Relaxed crystal structures

Ca3MgZrO6 (R-3c), relaxed in r2SCAN:
{"group": "R-3c", "cell": {"a": 9.521, "c": 11.003}, "sites": [["Ca", "18e", 0.3496, 0, 0.25], ["Mg", "6a", 0, 0, 0.25], ["Zr", "6b", 0, 0, 0], ["O", "36f", 0.1843, 0.0286, 0.1158]]}

Ca4Nb2O9 (P21/c), relaxed in r2SCAN:
{"group": "P2_1/n", "cell": {"a": 16.669, "b": 5.793, "c": 7.925, "beta": 90.55}, "sites": [["Nb", "2a", 0, 0, 0], ["Nb", "4e", 0.3308, -0.017, 0.0111], ["Nb", "2d", 0, 0, 0.5], ["Ca", "4e", 0.3344, -0.005, 0.494], ["Ca", "4e", 0.1662, 0.9313, 0.2438], ["Ca", "4e", 0.5106, 0.9451, 0.2525], ["Ca", "4e", 0.8364, 0.9481, 0.2475], ["O", "4e", 0.0317, 0.0375, 0.2543], ["O", "4e", 0.3804, 0.0482, 0.2273], ["O", "4e", 0.6969, 0.0444, 0.2289], ["O", "4e", 0.2421, 0.1752, 0.0587], ["O", "4e", 0.5637, 0.2167, 0.0541], ["O", "4e", 0.8999, 0.1665, 0.0465], ["O", "4e", 0.0548, 0.2878, 0.9483], ["O", "4e", 0.4048, 0.3037, 0.9445], ["O", "4e", 0.7207, 0.2941, 0.9277]]}
